Relaxed crystal structures

ScTaN2 (P63/mmc), relaxed in r2SCAN+rVV10:
{"group": "P6_3/mmc", "cell": {"a": 3.052, "c": 10.569}, "sites": [["N", "4f", "1/3", "2/3", 0.6241], ["Sc", "2a", 0, 0, 0], ["Ta", "2c", "1/3", "2/3", 0.25]]}

PdScO2 (P63/mmc), relaxed in r2SCAN+rVV10:
{"group": "P6_3/mmc", "cell": {"a": 3.135, "c": 12.153}, "sites": [["O", "4f", "1/3", "2/3", 0.0854], ["Sc", "2a", 0, 0, 0], ["Pd", "2c", "1/3", "2/3", 0.25]]}

ScNbN2 (P63/mmc), relaxed in r2SCAN+rVV10:
{"group": "P6_3/mmc", "cell": {"a": 3.063, "c": 10.571}, "sites": [["N", "4f", "1/3", "2/3", 0.6234], ["Sc", "2a", 0, 0, 0], ["Nb", "2c", "1/3", "2/3", 0.25]]}

ScMoN2 (P63/mmc), relaxed in r2SCAN+rVV10:
{"group": "P6_3/mmc", "cell": {"a": 3.022, "c": 10.501}, "sites": [["N", "4f", "1/3", "2/3", 0.6247], ["Sc", "2a", 0, 0, 0], ["Mo", "2c", "1/3", "2/3", 0.25]]}

Sc2AlN (P63/mmc), relaxed in r2SCAN+rVV10:
{"group": "P6_3/mmc", "cell": {"a": 3.199, "c": 14.469}, "sites": [["Sc", "4f", "1/3", "2/3", 0.5848], ["N", "2a", 0, 0, 0], ["Al", "2c", "1/3", "2/3", 0.25]]}

Sc2GaC (P63/mmc), relaxed in r2SCAN+rVV10:
{"group": "P6_3/mmc", "cell": {"a": 3.292, "c": 14.556}, "sites": [["Sc", "4f", "1/3", "2/3", 0.585], ["C", "2a", 0, 0, 0], ["Ga", "2c", "1/3", "2/3", 0.25]]}

Sc2CCl (P63/mmc), relaxed in r2SCAN+rVV10:
{"group": "P6_3/mmc", "cell": {"a": 3.4, "c": 12.447}, "sites": [["Sc", "4f", "1/3", "2/3", 0.5922], ["C", "2a", 0, 0, 0], ["Cl", "2c", "1/3", "2/3", 0.25]]}

Sc2OS (P63/mmc), relaxed in r2SCAN:
{"group": "P6_3/mmc", "cell": {"a": 3.366, "c": 11.549}, "sites": [["Sc", "4f", "1/3", "2/3", 0.6011], ["O", "2a", 0, 0, 0], ["S", "2c", "1/3", "2/3", 0.25]]}

Sc2CP (P63/mmc), relaxed in r2SCAN:
{"group": "P6_3/mmc", "cell": {"a": 3.365, "c": 12.733}, "sites": [["Sc", "4f", "1/3", "2/3", 0.5978], ["C", "2a", 0, 0, 0], ["P", "2c", "1/3", "2/3", 0.25]]}

Sc2NS (P63/mmc), relaxed in r2SCAN+rVV10:
{"group": "P6_3/mmc", "cell": {"a": 3.352, "c": 11.711}, "sites": [["Sc", "4f", "1/3", "2/3", 0.6012], ["N", "2a", 0, 0, 0], ["S", "2c", "1/3", "2/3", 0.25]]}

ScNbP2 (P63/mmc), relaxed in r2SCAN:
{"group": "P6_3/mmc", "cell": {"a": 3.581, "c": 12.361}, "sites": [["P", "4f", "1/3", "2/3", 0.63], ["Sc", "2a", 0, 0, 0], ["Nb", "2c", "1/3", "2/3", 0.25]]}

Sc2NCl (P63/mmc), relaxed in r2SCAN+rVV10:
{"group": "P6_3/mmc", "cell": {"a": 3.317, "c": 12.253}, "sites": [["Sc", "4f", "1/3", "2/3", 0.5898], ["N", "2a", 0, 0, 0], ["Cl", "2c", "1/3", "2/3", 0.25]]}
